Relaxed crystal structures

Zr2NbGe2 (P4/mbm), relaxed in r2SCAN:
{"group": "P4/mbm", "cell": {"a": 6.988, "c": 3.788}, "sites": [["Zr", "4g", 0.1738, 0.6738, 0], ["Nb", "2b", 0, 0, 0.5], ["Ge", "4h", 0.3706, 0.8706, 0.5]]}

Zr2Fe2Sn (P4/mbm), relaxed in r2SCAN:
{"group": "P4/mbm", "cell": {"a": 7.163, "c": 3.513}, "sites": [["Zr", "4g", 0.1763, 0.6763, 0], ["Sn", "2b", 0, 0, 0.5], ["Fe", "4h", 0.3878, 0.8878, 0.5]]}

MgZr2Fe2 (P4/mbm), relaxed in r2SCAN:
{"group": "P4/mbm", "cell": {"a": 7.29, "c": 3.433}, "sites": [["Zr", "4g", 0.1733, 0.6733, 0], ["Mg", "2b", 0, 0, 0.5], ["Fe", "4h", 0.3864, 0.8864, 0.5]]}

Zr2Fe2Sn (P4/mbm), relaxed in PBEsol:
{"group": "P4/mbm", "cell": {"a": 7.036, "c": 3.426}, "sites": [["Zr", "4g", 0.1798, 0.6798, 0], ["Sn", "2b", 0, 0, 0.5], ["Fe", "4h", 0.3872, 0.8872, 0.5]]}

Zr2CrSi2 (P4/mbm), relaxed in r2SCAN:
{"group": "P4/mbm", "cell": {"a": 6.568, "c": 3.971}, "sites": [["Zr", "4g", 0.1732, 0.6732, 0], ["Cr", "2b", 0, 0, 0.5], ["Si", "4h", 0.3694, 0.8694, 0.5]]}

Y2ZrCo2 (P4/mbm), relaxed in PBEsol:
{"group": "P4/mbm", "cell": {"a": 6.596, "c": 4.488}, "sites": [["Y", "4g", 0.1778, 0.6778, 0], ["Zr", "2b", 0, 0, 0.5], ["Co", "4h", 0.3824, 0.8824, 0.5]]}

Zr2FeSi2 (P4/mbm), relaxed in r2SCAN:
{"group": "P4/mbm", "cell": {"a": 6.467, "c": 3.946}, "sites": [["Zr", "4g", 0.1748, 0.6748, 0], ["Fe", "2b", 0, 0, 0.5], ["Si", "4h", 0.3702, 0.8702, 0.5]]}

Zr2CrGe2 (P4/mbm), relaxed in r2SCAN:
{"group": "P4/mbm", "cell": {"a": 6.729, "c": 3.99}, "sites": [["Zr", "4g", 0.1689, 0.6689, 0], ["Cr", "2b", 0, 0, 0.5], ["Ge", "4h", 0.364, 0.864, 0.5]]}

Zr2Co2Cd (P4/mbm), relaxed in r2SCAN:
{"group": "P4/mbm", "cell": {"a": 7.221, "c": 3.309}, "sites": [["Zr", "4g", 0.1726, 0.6726, 0], ["Cd", "2b", 0, 0, 0.5], ["Co", "4h", 0.382, 0.882, 0.5]]}
